Relaxed surfaces of AlSb (P63mc)

Miller indices refer to the conventional cell with roughly a = 4.3 Å, c = 7.2 Å. A slab's termination, or an adsorbate's site, needn't be the most stable one. Unless it was free, the lattice is the bulk crystal's, which may come from another functional.

A (10-10) slab (8 Al and 8 Sb atoms), relaxed in r2SCAN+rVV10:
16
Lattice="4.3397 0 0 0 7.1558 0 0 0 26.8076" pbc="T T F"
Sb 2.17 2.784 6.873
Al 2.17 0.37 7.753
Al 0 3.414 8.308
Sb 0 6.154 8.392
Sb 0 2.632 10.874
Al 0 7.111 10.925
Al 2.17 3.515 12.133
Sb 2.17 6.192 12.165
Sb 2.17 2.614 14.642
Al 2.17 7.093 14.675
Al 0 3.533 15.882
Sb 0 6.21 15.933
Sb 0 2.576 18.416
Al 0 6.992 18.5
Al 2.17 3.948 19.054
Sb 2.17 6.362 19.934

A (11-20) slab (14 Al and 14 Sb atoms), relaxed in r2SCAN+rVV10:
28
Lattice="7.1558 0 0 0 7.5166 0 0 0 27.2991" pbc="T T F"
Sb 6.269 2.369 6.907
Sb 2.691 5.148 6.907
Al 3.824 2.921 7.681
Al 0.246 4.595 7.681
Al 7.088 1.315 9.223
Al 3.51 6.201 9.223
Sb 2.622 1.219 9.31
Sb 6.2 6.298 9.31
Al 3.529 2.499 11.487
Sb 6.209 2.502 11.463
Sb 2.632 5.015 11.463
Al 7.107 5.018 11.487
Sb 2.625 1.242 13.65
Al 7.107 1.265 13.65
Al 3.529 6.251 13.65
Sb 6.203 6.275 13.65
Al 3.529 2.499 15.812
Sb 6.209 2.502 15.836
Sb 2.632 5.015 15.836
Al 7.107 5.018 15.812
Sb 2.622 1.219 17.989
Sb 6.2 6.298 17.989
Al 7.088 1.315 18.076
Al 3.51 6.201 18.076
Al 3.824 2.921 19.618
Al 0.246 4.595 19.618
Sb 6.269 2.369 20.392
Sb 2.691 5.148 20.392

A (21-30) slab (16 Al and 16 Sb atoms), relaxed in r2SCAN+rVV10:
32
Lattice="7.1558 0 0 0 11.4817 0 0 0 24.697" pbc="T T F"
Sb 2.687 9.131 6.916
Sb 6.25 6.396 7.444
Al 0.262 8.706 7.793
Al 3.806 7.093 8.1
Sb 2.746 1.721 8.248
Al 3.401 10.71 8.967
Sb 6.13 10.666 9.027
Al 0.33 1.446 9.115
Al 7.075 5.788 9.91
Sb 2.609 5.679 9.985
Al 3.483 3.159 10.359
Sb 6.177 3.309 10.439
Sb 2.597 9.83 11.377
Al 7.065 9.838 11.43
Al 3.504 7.357 11.873
Sb 6.19 7.36 11.897
Sb 2.612 2.481 12.8
Al 7.082 2.485 12.824
Al 3.487 0.004 13.267
Sb 6.175 0.011 13.32
Sb 2.599 6.532 14.258
Al 7.061 6.682 14.338
Sb 6.186 4.162 14.712
Al 3.497 4.053 14.787
Al 3.907 8.396 15.582
Al 6.979 10.613 15.73
Sb 2.552 10.657 15.67
Sb 6.324 8.12 16.449
Al 0.228 2.749 16.597
Al 3.84 1.135 16.904
Sb 2.672 3.446 17.253
Sb 6.265 0.71 17.781

A (10-13) slab (28 Al and 28 Sb atoms), relaxed in r2SCAN+rVV10 with the first 24 atoms held:
56
Lattice="8.6794 0 0 2.1698 13.354 0 0 0 26.9426" pbc="T T F"
Al 2.17 6.811 11.168
Al 6.51 6.811 11.168
Sb 4.34 11.416 11.411
Sb 8.679 11.416 11.411
Al 2.17 12.959 11.503
Al 6.51 12.959 11.503
Sb 2.17 4.211 11.747
Sb 6.51 4.211 11.747
Al 4.34 3.637 13.182
Al 8.679 3.637 13.182
Sb 2.17 8.243 13.425
Sb 6.51 8.243 13.425
Al 4.34 9.786 13.517
Al 8.679 9.786 13.517
Sb 4.34 1.037 13.761
Sb 8.679 1.037 13.761
Al 2.17 0.464 15.196
Al 6.51 0.464 15.196
Sb 4.34 5.07 15.439
Sb 8.679 5.07 15.439
Al 2.17 6.612 15.531
Al 6.51 6.612 15.531
Sb 4.34 11.218 15.775
Sb 8.679 11.218 15.775
Sb 2.174 4.276 7.134
Sb 6.505 4.252 7.161
Sb 2.214 10.276 7.457
Sb 6.466 10.275 7.457
Al 7.386 12.622 7.946
Al 9.974 12.623 7.945
Al 4.344 5.488 8.03
Al 8.675 5.477 8.015
Al 8.68 10.033 8.989
Al 4.34 10.094 9.042
Sb 4.332 1.277 9.418
Sb 8.687 1.277 9.418
Al 2.17 2.836 9.382
Al 6.51 2.83 9.442
Sb 8.679 7.444 9.781
Sb 4.34 7.464 9.778
Al 2.17 10.696 17.31
Al 6.509 10.845 17.283
Sb 6.509 1.904 17.39
Sb 2.169 2.048 17.475
Al 4.421 3.512 17.63
Al 8.597 3.512 17.628
Sb 6.509 8.204 17.71
Sb 2.17 7.967 17.881
Al 8.547 6.86 18.648
Al 4.472 6.862 18.653
Al 8.684 13.132 18.925
Al 4.336 13.206 18.924
Sb 2.188 11.888 19.712
Sb 6.493 11.916 19.733
Sb 5.046 4.702 19.991
Sb 7.973 4.702 19.99

A (10-10) slab (12 Al and 12 Sb atoms), relaxed in r2SCAN+rVV10 with the first 8 atoms held:
24
Lattice="4.3397 0 0 0 7.1558 0 0 0 34.3242" pbc="T T F"
Al 2.17 0.002 14.657
Sb 2.17 2.676 14.657
Al 0 3.58 15.909
Sb 0 6.254 15.909
Al 0 0.002 18.415
Sb 0 2.676 18.415
Al 2.17 3.58 19.668
Sb 2.17 6.254 19.668
Sb 2.17 2.83 6.877
Al 2.17 0.414 7.749
Al 0 3.455 8.315
Sb 0 6.198 8.386
Al 0 0.003 10.918
Sb 0 2.679 10.882
Al 2.17 3.561 12.143
Sb 2.17 6.239 12.158
Sb 2.17 2.661 22.167
Al 2.17 7.138 22.181
Al 0 3.581 23.406
Sb 0 6.256 23.443
Sb 0 2.621 25.938
Al 0 7.033 26.009
Al 2.17 3.992 26.575
Sb 2.17 6.408 27.447
